Relaxed structures from a DFT study of C on Si's site near the interface of SiO2 on the polar faces of 4H-SiC

They can include metastable forms and reference structures, such as a clean host or a free molecule. Learned potentials proposed many of the starting structures, and made any amorphous part.

A periodic cell (C92H8O63Si119, charge -2), relaxed in r2SCAN:
282
Lattice="11.0972 0 0 -0.4268 11.089 0 -0.8096 0.6209 25.9901" pbc="T T T"
C 4.077 4.641 0.509
C 3.187 7.628 0.621
C 4.949 1.637 0.651
C 6.179 6.867 0.708
C 8.294 9.031 0.711
C 10.866 0.115 0.767
C 7.977 1.04 0.756
C 1.902 2.395 0.753
C 10.028 3.049 0.804
C 7.049 3.891 0.786
C 0.984 5.31 0.751
C 9.196 6.069 0.835
C 0.196 8.292 0.804
C 5.326 9.82 0.796
C 2.334 10.565 0.757
Si 3.64 2.903 1.247
Si 2.768 5.861 1.187
Si 5.758 5.134 1.31
Si 4.892 8.088 1.345
Si 7.055 10.32 1.311
Si 1.476 0.674 1.386
Si 6.613 2.175 1.366
Si 0.622 3.584 1.403
Si 8.751 4.319 1.415
Si 7.875 7.329 1.385
Si 1.909 8.819 1.351
Si 10.004 9.504 1.403
Si 4.049 11.043 1.378
Si 9.648 1.355 1.527
Si -0.217 6.599 1.468
C 2.763 5.849 3.129
C 1.486 0.691 3.242
C 6.61 2.148 3.244
C 3.64 2.907 3.163
C 5.748 5.118 3.2
C 4.891 8.072 3.214
C 1.926 8.802 3.214
C 7.067 10.308 3.222
C 4.052 11.038 3.246
C 0.629 3.621 3.272
C 8.749 4.354 3.278
C -0.221 6.595 3.319
C 7.904 7.331 3.26
C 10.04 9.533 3.263
C 9.615 1.369 3.36
Si 2.355 4.132 3.828
Si 4.462 6.346 3.831
Si 6.192 0.421 3.886
Si 3.198 1.182 3.87
Si 0.229 1.896 3.933
Si 8.318 2.621 3.908
Si 5.33 3.391 3.852
Si 10.455 4.863 3.909
Si 7.459 5.605 3.881
Si 1.508 7.089 3.864
Si 6.6 8.566 3.857
Si 3.615 9.306 3.88
Si 0.668 10.046 3.932
Si 9.606 7.868 3.966
Si 8.781 10.709 3.973
C 5.341 3.39 5.748
C 2.355 4.136 5.735
C 4.464 6.338 5.731
C 6.577 8.545 5.733
C 0.823 10.099 5.7
C 6.195 0.402 5.766
C 3.227 1.213 5.762
C 0.222 1.91 5.798
C 8.329 2.592 5.78
C 10.443 4.899 5.779
C 7.459 5.601 5.761
C 1.51 7.092 5.751
C 3.655 9.29 5.764
C 9.571 7.96 5.865
C 8.794 10.617 5.868
Si 1.511 0.641 6.366
Si 9.624 1.317 6.388
Si 6.604 2.119 6.375
Si 3.637 2.906 6.381
Si 0.642 3.646 6.376
Si 8.737 4.356 6.372
Si 5.751 5.118 6.36
Si 2.764 5.858 6.376
Si -0.223 6.669 6.375
Si 7.884 7.389 6.405
Si 4.899 8.063 6.37
Si 1.908 8.851 6.355
Si 7.064 10.218 6.429
Si 4.054 11.026 6.376
C 9.282 9.322 6.681
C 9.946 9.514 8.132
C 5.719 5.106 8.249
C -0.219 6.587 8.247
C 1.48 0.675 8.274
C 9.576 1.382 8.257
C 6.581 2.127 8.262
C 3.613 2.89 8.286
C 0.642 3.634 8.257
C 8.732 4.347 8.254
C 2.756 5.843 8.279
C 7.835 7.292 8.269
C 4.881 8.058 8.274
C 1.908 8.801 8.264
C 6.978 10.287 8.309
C 4.026 11.022 8.284
Si 10.039 3.095 8.837
Si 6.989 3.856 8.832
Si 9.152 6.111 8.823
Si 0.167 8.335 8.819
Si 8.278 9.035 8.804
Si -0.671 11.22 8.824
Si 7.866 0.907 8.906
Si 4.879 1.648 8.925
Si 1.903 2.394 8.902
Si 4.027 4.608 8.91
Si 1.046 5.355 8.896
Si 6.152 6.821 8.894
Si 3.174 7.574 8.9
Si 5.293 9.784 8.918
Si 2.318 10.524 8.89
C 10.043 3.09 10.707
C 6.975 3.846 10.691
C 9.152 6.114 10.678
C 0.167 8.309 10.748
C 7.867 0.918 10.825
C 1.896 2.406 10.822
C 4.027 4.607 10.827
C 1.041 5.344 10.816
C 6.147 6.823 10.797
C 3.175 7.566 10.819
C 8.271 9.038 10.778
C 5.291 9.779 10.831
C 2.317 10.524 10.793
C -0.681 11.251 10.755
C 4.871 1.648 10.867
Si 8.725 4.351 11.096
Si 1.452 0.665 11.38
Si 9.582 1.41 11.42
Si 6.598 2.159 11.441
Si 0.595 3.62 11.441
Si 5.76 5.089 11.389
Si 2.752 5.844 11.445
Si -0.27 6.571 11.37
Si 7.869 7.306 11.373
Si 1.872 8.801 11.39
Si 9.982 9.534 11.365
Si 7.012 10.266 11.423
Si 3.589 2.896 11.486
Si 4.883 8.057 11.457
Si 4.007 10.994 11.467
C 8.728 4.335 12.825
C 1.459 0.673 13.254
C 5.803 5.074 13.28
C -0.296 6.536 13.289
C 7.887 7.266 13.288
C 1.86 8.793 13.281
C 10 9.555 13.254
C 7.006 10.276 13.329
C 9.575 1.446 13.421
C 6.609 2.171 13.387
C 0.555 3.624 13.41
C 2.771 5.856 13.363
C 4.904 8.051 13.413
C 4.005 10.977 13.401
C 3.571 2.916 13.463
Si 10.187 4.793 13.843
Si 7.627 5.436 13.797
Si 9.583 7.814 13.837
Si 3.147 1.142 13.95
Si 8.349 2.872 13.874
Si 4.54 6.295 13.922
Si 1.406 7.072 13.887
Si 0.599 10.041 13.87
Si 8.717 10.774 13.918
Si 6.157 0.422 13.957
Si 0.211 1.87 13.98
Si 5.336 3.405 13.96
Si 2.237 4.191 14.036
Si 6.65 8.524 13.96
Si 3.539 9.213 14.019
C 8.714 4.402 15.149
H 1.25 7.147 15.337
O 9.531 7.947 15.477
O 0.657 10.205 15.528
O 6.047 0.433 15.583
O 2.943 1.024 15.59
O 5.494 3.612 15.603
O 4.771 6.158 15.562
O 6.977 8.565 15.604
O 3.309 8.944 15.65
O 8.726 10.522 15.561
O 0.412 1.654 15.653
O 1.993 4.471 15.667
Si 8.479 9.01 16.12
Si 1.517 0.539 16.209
H 8.698 4.443 16.235
Si 5.176 4.907 16.517
Si 6.206 0.752 17.137
H 10.376 1.731 17.059
Si 2.395 5.128 17.096
O 2.436 6.745 17.107
Si 3.07 8.243 17.102
O 7.428 1.792 17.326
O 3.876 4.568 17.425
O 6.27 5.275 17.65
O 4.867 1.459 17.741
O 8.749 8.961 17.694
O 4.533 8.182 17.782
O 1.216 11.498 17.817
O 10.004 1.535 17.933
O 6.066 10.416 17.874
O 2.085 9.098 18.071
O 1.497 4.582 18.332
Si 8.598 2.154 18.38
O 8.719 3.775 18.525
Si 5.568 9.069 18.631
O 8.944 6.485 18.703
Si 8.386 7.994 18.93
Si 1.476 10.326 18.933
O 6.772 8.07 19.04
Si 4.547 2.215 19.141
Si 5.875 5.038 19.243
O 2.984 2.6 19.288
O 5.482 3.482 19.414
Si 8.696 5.079 19.487
O 0.064 10.018 19.649
Si 1.877 3.708 19.657
H 4.827 5.935 19.717
O 8.166 1.45 19.774
O 4.845 9.548 19.982
O 7.217 5.233 20.131
O 0.518 3.005 20.196
O 2.505 10.674 20.16
O 4.97 1.161 20.282
O 9.042 8.596 20.265
O 9.792 4.873 20.65
Si 4.058 10.765 20.673
Si 10.092 9.691 20.818
O 2.433 4.653 20.881
Si 8.667 1.166 21.281
Si -0.52 3.608 21.302
O 9.256 10.988 21.307
O 9.52 2.478 21.726
O 1.05 6.694 21.756
O -0.232 9.016 22.068
O 7.345 0.932 22.2
Si 1.659 5.25 22.188
O 4.522 10.675 22.221
O 0.414 4.218 22.497
Si 0.202 7.636 22.772
Si 5.625 11.526 23.079
O 9.973 6.797 23.218
O 2.546 5.509 23.51
O 5.227 1.581 23.828
O 1.169 7.924 24.035
O 8.856 4.46 24.116
O 4.119 3.706 24.225
O 9.778 2.037 24.321
O 5.089 6 24.311
O 3.958 8.193 24.269
O 6.691 8.256 24.281
O 2.395 10.121 24.328
O 8.716 10.389 24.333
O 6.172 10.653 24.302
O 0.012 11.246 24.334
O 2.639 1.585 24.363
Si 9.597 5.884 24.5
Si 3.693 5.182 24.627
Si 4.087 2.212 24.767
Si 5.339 7.52 24.838
Si 2.462 8.569 24.777
Si 7.329 9.678 24.857
Si 1.512 11.324 24.917
Si 9.646 11.632 24.906
Si 8.817 3.121 25.074
O 7.465 2.136 25.339
O -0.083 5.696 25.302
O 8.542 6.761 25.368
H 1.011 3.044 25.649
H 6.276 4.498 25.682
H -0.644 8.858 25.7
H 4.496 10.458 25.694

A periodic cell (C92H8O63Si119, charge -2), relaxed in r2SCAN:
282
Lattice="11.0972 0 0 -0.4268 11.089 0 -0.8096 0.6209 25.9901" pbc="T T T"
C 4.06 4.638 0.505
C 4.936 1.636 0.645
C 3.168 7.636 0.638
C 0.973 5.303 0.745
C 6.165 6.865 0.707
C 8.279 9.031 0.698
C 10.852 0.113 0.757
C 7.967 1.048 0.75
C 1.891 2.383 0.767
C 10.012 3.058 0.786
C 7.033 3.895 0.779
C 9.183 6.071 0.827
C 0.184 8.291 0.801
C 5.31 9.82 0.794
C 2.316 10.568 0.77
Si 3.63 2.899 1.242
Si 2.76 5.858 1.185
Si 5.736 5.131 1.307
Si 4.883 8.088 1.349
Si 7.043 10.319 1.299
Si 1.448 0.667 1.402
Si 6.594 2.181 1.356
Si 0.605 3.572 1.399
Si 8.738 4.318 1.394
Si 7.857 7.332 1.371
Si 1.887 8.825 1.359
Si 9.983 9.503 1.369
Si 4.038 11.048 1.368
Si 9.65 1.364 1.513
Si -0.226 6.596 1.455
C 2.755 5.84 3.131
C 6.593 2.149 3.235
C 3.616 2.893 3.172
C 5.732 5.113 3.204
C 4.872 8.077 3.227
C 1.891 8.809 3.248
C 9.999 9.525 3.237
C 7.049 10.302 3.213
C 4.042 11.037 3.244
C 1.463 0.654 3.283
C 9.6 1.375 3.348
C 0.614 3.616 3.27
C 8.737 4.349 3.266
C -0.231 6.589 3.307
C 7.884 7.325 3.256
Si 5.311 3.381 3.839
Si 2.334 4.126 3.826
Si 4.447 6.343 3.822
Si 6.586 8.573 3.838
Si 6.189 0.421 3.865
Si 3.178 1.162 3.864
Si 0.207 1.897 3.911
Si 8.3 2.612 3.896
Si 10.443 4.855 3.897
Si 7.45 5.598 3.86
Si 1.497 7.068 3.855
Si 9.59 7.842 3.921
Si 3.594 9.311 3.871
Si 0.583 10.015 3.913
Si 8.749 10.729 3.93
C 5.316 3.369 5.744
C 2.343 4.117 5.738
C 4.453 6.335 5.731
C 1.494 7.065 5.75
C 6.575 8.557 5.74
C 6.199 0.398 5.756
C 3.168 1.139 5.766
C 0.201 1.905 5.792
C 8.31 2.597 5.775
C 10.434 4.879 5.774
C 7.466 5.608 5.75
C 9.628 7.994 5.833
C 3.57 9.302 5.762
C 0.428 9.97 5.835
C 8.867 10.614 5.838
Si 1.438 0.639 6.405
Si 9.606 1.345 6.387
Si 6.595 2.125 6.378
Si 3.605 2.876 6.386
Si 0.636 3.639 6.38
Si 8.734 4.349 6.372
Si 5.739 5.112 6.36
Si 2.761 5.838 6.381
Si -0.224 6.629 6.375
Si 7.888 7.365 6.366
Si 4.867 8.064 6.37
Si 1.85 8.796 6.39
C 10.005 9.53 6.395
Si 7.061 10.249 6.396
Si 4.043 11.011 6.389
C 10.01 9.537 8.078
C 5.729 5.111 8.246
C -0.214 6.582 8.249
C 7.861 7.33 8.239
C 1.481 0.672 8.29
C 9.578 1.393 8.258
C 6.582 2.125 8.264
C 3.614 2.884 8.288
C 0.642 3.631 8.261
C 8.73 4.354 8.252
C 2.759 5.841 8.281
C 4.882 8.064 8.268
C 1.906 8.797 8.277
C 7.015 10.278 8.284
C 4.038 11.019 8.287
Si 6.994 3.857 8.841
Si 9.161 6.111 8.827
Si 0.181 8.32 8.849
Si 7.877 0.917 8.911
Si 4.883 1.651 8.939
Si 1.908 2.402 8.919
Si 10.038 3.108 8.851
Si 4.035 4.608 8.916
Si 1.051 5.349 8.909
Si 6.163 6.833 8.886
Si 3.184 7.566 8.913
Si 8.317 9.053 8.851
Si 5.311 9.783 8.916
Si 2.331 10.524 8.91
Si -0.668 11.243 8.854
C 10.05 3.103 10.713
C 6.988 3.853 10.695
C 9.16 6.119 10.678
C 7.88 0.927 10.824
C 1.909 2.414 10.826
C 4.038 4.614 10.825
C 1.052 5.347 10.821
C 6.167 6.832 10.786
C 3.19 7.571 10.821
C 0.184 8.309 10.757
C 8.309 9.053 10.764
C 5.31 9.784 10.823
C 2.328 10.527 10.801
C -0.67 11.262 10.763
C 4.88 1.649 10.867
Si 8.733 4.357 11.116
Si 1.464 0.677 11.395
Si 9.6 1.426 11.44
Si 5.772 5.093 11.395
Si -0.261 6.572 11.385
Si 7.886 7.309 11.378
Si 1.888 8.802 11.403
Si 10.013 9.546 11.38
Si 7.027 10.278 11.426
Si 6.604 2.17 11.452
Si 3.603 2.903 11.494
Si 0.6 3.62 11.458
Si 2.764 5.845 11.453
Si 4.902 8.06 11.46
Si 4.022 10.999 11.471
C 8.737 4.336 12.844
C 1.476 0.67 13.261
C 5.814 5.078 13.28
C -0.288 6.538 13.29
C 7.9 7.274 13.281
C 1.872 8.792 13.287
C 10.014 9.561 13.259
C 7.023 10.278 13.325
C 9.586 1.45 13.423
C 6.617 2.175 13.387
C 0.563 3.624 13.414
C 2.779 5.856 13.365
C 4.916 8.053 13.41
C 4.02 10.976 13.4
C 3.579 2.916 13.465
Si 7.635 5.442 13.815
Si 9.595 7.817 13.836
Si 8.356 2.867 13.902
Si 10.199 4.798 13.864
Si 4.55 6.296 13.921
Si 1.414 7.069 13.891
Si 0.615 10.041 13.878
Si 8.728 10.782 13.924
Si 6.171 0.426 13.958
Si 3.16 1.142 13.955
Si 0.223 1.871 13.975
Si 5.345 3.408 13.955
Si 2.244 4.19 14.041
Si 6.662 8.526 13.955
Si 3.552 9.214 14.023
C 8.724 4.407 15.167
H 1.252 7.14 15.34
O 9.54 7.949 15.476
O 0.667 10.204 15.533
O 6.05 0.426 15.582
O 2.954 1.022 15.594
O 5.496 3.615 15.6
O 4.773 6.16 15.562
O 6.985 8.567 15.599
O 8.736 10.521 15.564
O 0.42 1.653 15.652
O 2.011 4.463 15.671
O 3.319 8.942 15.651
Si 8.487 9.008 16.12
Si 1.524 0.541 16.211
H 8.707 4.452 16.253
Si 5.182 4.909 16.516
Si 6.205 0.75 17.137
H 10.374 1.728 17.061
Si 2.402 5.127 17.099
O 2.437 6.744 17.107
Si 3.073 8.241 17.103
O 7.425 1.791 17.327
O 3.885 4.573 17.431
O 4.866 1.459 17.738
O 6.275 5.275 17.651
O 8.751 8.958 17.694
O 4.536 8.176 17.783
O 1.219 11.5 17.818
O 10.001 1.529 17.934
O 6.063 10.414 17.874
O 2.089 9.1 18.068
O 1.5 4.581 18.332
Si 8.596 2.15 18.38
O 8.719 3.771 18.527
Si 5.569 9.067 18.632
O 8.944 6.482 18.701
Si 8.387 7.992 18.93
Si 1.475 10.326 18.932
O 6.774 8.07 19.042
Si 4.548 2.213 19.14
Si 5.876 5.035 19.243
O 2.986 2.6 19.291
O 5.484 3.48 19.415
Si 8.695 5.077 19.487
O 0.062 10.018 19.645
Si 1.877 3.707 19.659
H 4.827 5.932 19.718
O 8.16 1.446 19.773
O 4.84 9.543 19.981
O 7.218 5.232 20.132
O 0.518 3.004 20.194
O 2.501 10.672 20.162
O 4.97 1.155 20.278
O 9.044 8.594 20.266
O 9.793 4.874 20.648
Si 4.054 10.762 20.671
Si 10.091 9.692 20.816
O 2.429 4.655 20.881
Si 8.661 1.165 21.28
Si -0.523 3.607 21.299
O 9.252 10.988 21.304
O 9.514 2.478 21.72
O 1.046 6.698 21.757
O -0.23 9.023 22.067
O 7.338 0.932 22.2
Si 1.651 5.252 22.187
O 4.517 10.67 22.218
O 0.409 4.218 22.495
Si 0.197 7.641 22.772
Si 5.614 11.528 23.076
O 9.967 6.804 23.213
O 2.534 5.511 23.511
O 5.205 1.579 23.818
O 1.157 7.927 24.042
O 8.85 4.465 24.096
O 4.11 3.706 24.216
O 9.757 2.036 24.312
O 5.074 6.003 24.306
O 3.937 8.197 24.28
O 6.671 8.257 24.272
O 2.382 10.128 24.337
O 8.698 10.39 24.317
O 6.156 10.657 24.303
O -0.002 11.245 24.334
O 2.615 1.591 24.365
Si 9.59 5.886 24.492
Si 3.68 5.18 24.625
Si 4.069 2.212 24.762
Si 5.321 7.52 24.837
Si 2.444 8.577 24.789
Si 7.314 9.678 24.845
Si 1.495 11.329 24.924
Si 9.63 11.632 24.896
Si 8.797 3.129 25.059
O 7.443 2.151 25.328
O -0.091 5.688 25.294
O 8.541 6.772 25.361
H 0.996 3.011 25.663
H 6.258 4.503 25.675
H -0.636 8.853 25.696
H 4.475 10.456 25.692

A periodic cell (C92H8O63Si119, charge -1, net moment 1 μB), relaxed in r2SCAN:
282
Lattice="11.0972 0 0 -0.4268 11.089 0 -0.8096 0.6209 25.9901" pbc="T T T"
C 4.059 4.635 0.509
C 4.934 1.633 0.648
C 3.167 7.631 0.639
C 7.965 1.042 0.749
C 0.97 5.301 0.745
C 6.162 6.863 0.71
C 8.277 9.028 0.7
C 10.851 0.11 0.761
C 1.887 2.379 0.771
C 10.011 3.051 0.791
C 7.032 3.891 0.781
C 9.182 6.068 0.827
C 0.183 8.288 0.803
C 5.309 9.817 0.795
C 2.315 10.563 0.77
Si 3.627 2.896 1.241
Si 2.755 5.855 1.183
Si 5.737 5.129 1.304
Si 4.88 8.086 1.346
Si 7.042 10.318 1.294
Si 1.45 0.66 1.399
Si 6.595 2.176 1.354
Si 0.603 3.573 1.397
Si 8.737 4.315 1.395
Si 7.857 7.327 1.369
Si 1.887 8.822 1.358
Si 9.982 9.5 1.369
Si 4.036 11.044 1.368
Si 9.643 1.359 1.512
Si -0.228 6.592 1.454
C 2.752 5.84 3.132
C 6.594 2.147 3.236
C 3.617 2.893 3.171
C 5.732 5.112 3.203
C 4.871 8.074 3.226
C 9.999 9.522 3.238
C 7.048 10.304 3.213
C 4.04 11.035 3.246
C 1.462 0.654 3.283
C 9.6 1.373 3.349
C 0.614 3.614 3.271
C 8.736 4.349 3.268
C -0.231 6.586 3.309
C 7.884 7.325 3.256
C 1.89 8.809 3.25
Si 5.311 3.381 3.84
Si 2.336 4.125 3.824
Si 4.447 6.341 3.824
Si 6.586 8.571 3.84
Si 6.185 0.422 3.864
Si 3.179 1.164 3.862
Si 0.207 1.896 3.917
Si 8.3 2.615 3.894
Si 10.442 4.853 3.897
Si 7.448 5.596 3.859
Si 1.495 7.069 3.856
Si 9.59 7.842 3.922
Si 3.594 9.309 3.87
Si 0.581 10.014 3.913
Si 8.751 10.726 3.931
C 5.316 3.372 5.744
C 2.343 4.121 5.737
C 4.453 6.338 5.73
C 6.575 8.56 5.74
C 6.2 0.4 5.756
C 3.169 1.143 5.764
C 0.201 1.909 5.795
C 8.31 2.599 5.774
C 10.434 4.882 5.774
C 7.467 5.609 5.75
C 1.495 7.067 5.751
C 9.628 7.997 5.836
C 3.57 9.306 5.763
C 0.429 9.973 5.838
C 8.867 10.616 5.841
Si 1.439 0.641 6.405
Si 9.606 1.347 6.387
Si 6.594 2.127 6.377
Si 3.605 2.879 6.385
Si 0.636 3.642 6.38
Si 8.734 4.351 6.373
Si 5.739 5.114 6.359
Si 2.762 5.84 6.381
Si -0.223 6.631 6.376
Si 7.887 7.367 6.367
Si 4.866 8.066 6.37
Si 1.851 8.798 6.392
C 10.006 9.531 6.4
Si 7.061 10.251 6.397
Si 4.044 11.014 6.389
C 10.01 9.536 8.079
C 5.728 5.111 8.244
C -0.214 6.582 8.247
C 7.86 7.331 8.238
C 1.48 0.672 8.29
C 9.578 1.393 8.256
C 6.582 2.126 8.261
C 3.614 2.884 8.286
C 0.643 3.632 8.259
C 8.731 4.355 8.251
C 2.759 5.841 8.28
C 4.882 8.064 8.266
C 1.906 8.797 8.278
C 7.014 10.279 8.284
C 4.037 11.02 8.287
Si 10.04 3.106 8.848
Si 6.993 3.857 8.838
Si 9.161 6.113 8.823
Si 0.182 8.317 8.848
Si 7.876 0.917 8.909
Si 4.883 1.651 8.938
Si 1.908 2.402 8.919
Si 4.034 4.608 8.915
Si 1.052 5.35 8.908
Si 6.162 6.833 8.884
Si 3.185 7.566 8.913
Si 8.315 9.051 8.85
Si 5.31 9.783 8.917
Si 2.331 10.524 8.909
Si -0.668 11.246 8.854
C 10.051 3.097 10.711
C 6.985 3.85 10.691
C 9.16 6.118 10.673
C 7.878 0.925 10.821
C 1.906 2.412 10.827
C 4.037 4.612 10.825
C 1.05 5.346 10.819
C 6.165 6.832 10.784
C 3.189 7.57 10.82
C 0.182 8.308 10.757
C 8.309 9.051 10.764
C 5.31 9.784 10.823
C 2.328 10.526 10.799
C -0.67 11.261 10.764
C 4.88 1.651 10.867
Si 8.732 4.355 11.105
Si 1.466 0.674 11.395
Si 9.592 1.422 11.437
Si 6.605 2.166 11.45
Si 5.771 5.094 11.391
Si -0.261 6.57 11.383
Si 7.884 7.306 11.375
Si 1.888 8.802 11.403
Si 10.013 9.544 11.383
Si 7.026 10.278 11.425
Si 3.6 2.902 11.496
Si 0.602 3.622 11.455
Si 2.763 5.845 11.454
Si 4.9 8.061 11.46
Si 4.022 10.998 11.474
C 8.737 4.339 12.831
C 1.473 0.675 13.259
C 5.814 5.081 13.276
C -0.287 6.539 13.29
C 7.9 7.276 13.278
C 1.872 8.795 13.285
C 10.014 9.56 13.258
C 7.022 10.278 13.321
C 9.585 1.451 13.423
C 6.618 2.176 13.385
C 0.564 3.627 13.412
C 2.78 5.859 13.364
C 4.916 8.055 13.408
C 4.018 10.979 13.4
C 3.581 2.92 13.464
Si 7.636 5.442 13.802
Si 9.594 7.818 13.841
Si 8.356 2.876 13.887
Si 10.196 4.798 13.854
Si 4.551 6.299 13.924
Si 1.416 7.073 13.893
Si 0.614 10.044 13.88
Si 8.728 10.779 13.924
Si 6.17 0.426 13.959
Si 3.16 1.145 13.957
Si 0.223 1.873 13.984
Si 5.346 3.411 13.961
Si 2.245 4.194 14.044
Si 6.661 8.528 13.958
Si 3.551 9.215 14.026
C 8.722 4.41 15.155
H 1.253 7.147 15.341
O 9.537 7.95 15.476
O 0.666 10.209 15.531
O 6.057 0.43 15.58
O 2.953 1.024 15.592
O 5.505 3.621 15.599
O 4.783 6.163 15.559
O 6.986 8.567 15.597
O 3.319 8.942 15.649
O 8.734 10.523 15.561
O 0.423 1.657 15.653
O 1.998 4.473 15.668
Si 8.485 9.011 16.126
Si 1.526 0.543 16.217
H 8.703 4.453 16.241
Si 5.183 4.913 16.521
Si 6.212 0.75 17.14
H 10.382 1.738 17.078
Si 2.399 5.13 17.101
O 2.439 6.747 17.1
Si 3.074 8.244 17.107
O 7.434 1.79 17.32
O 3.881 4.57 17.42
O 4.871 1.456 17.738
O 6.275 5.282 17.652
O 8.753 8.961 17.696
O 4.537 8.18 17.782
O 1.22 11.503 17.821
O 10.003 1.527 17.944
O 6.071 10.411 17.868
O 2.086 9.103 18.065
O 1.5 4.583 18.333
Si 8.597 2.153 18.383
O 8.721 3.775 18.52
Si 5.573 9.067 18.633
O 8.948 6.484 18.697
Si 8.389 7.992 18.933
Si 1.475 10.327 18.936
O 6.776 8.068 19.04
Si 4.552 2.214 19.14
Si 5.88 5.038 19.246
O 2.99 2.603 19.286
O 5.49 3.481 19.407
Si 8.7 5.079 19.483
O 0.062 10.02 19.648
Si 1.88 3.707 19.66
H 4.829 5.931 19.72
O 8.155 1.451 19.775
O 4.846 9.549 19.98
O 7.223 5.233 20.132
O 0.522 3.001 20.197
O 2.504 10.672 20.162
O 4.972 1.159 20.281
O 9.044 8.593 20.268
O 9.798 4.873 20.644
Si 4.057 10.764 20.67
Si 10.089 9.694 20.817
O 2.43 4.656 20.883
Si 8.661 1.168 21.28
Si -0.521 3.606 21.298
O 9.249 10.989 21.305
O 9.515 2.478 21.723
O 1.047 6.701 21.759
O -0.233 9.026 22.072
O 7.34 0.934 22.206
Si 1.65 5.252 22.185
O 4.516 10.671 22.22
O 0.408 4.22 22.497
Si 0.194 7.642 22.77
Si 5.616 11.526 23.074
O 9.965 6.802 23.214
O 2.531 5.512 23.514
O 5.209 1.575 23.827
O 1.149 7.926 24.048
O 8.842 4.464 24.105
O 4.107 3.704 24.224
O 9.762 2.036 24.317
O 5.076 5.997 24.314
O 3.935 8.189 24.283
O 6.673 8.251 24.279
O 2.386 10.124 24.343
O 8.701 10.385 24.326
O 6.155 10.654 24.304
O -0.002 11.239 24.337
O 2.615 1.588 24.371
Si 9.588 5.884 24.489
Si 3.678 5.178 24.621
Si 4.07 2.208 24.761
Si 5.321 7.517 24.836
Si 2.442 8.571 24.785
Si 7.313 9.674 24.843
Si 1.495 11.325 24.921
Si 9.63 11.63 24.894
Si 8.798 3.125 25.059
O 7.447 2.142 25.332
O -0.094 5.681 25.298
O 8.542 6.77 25.364
H 0.992 3.005 25.666
H 6.256 4.5 25.676
H -0.637 8.851 25.698
H 4.475 10.452 25.692
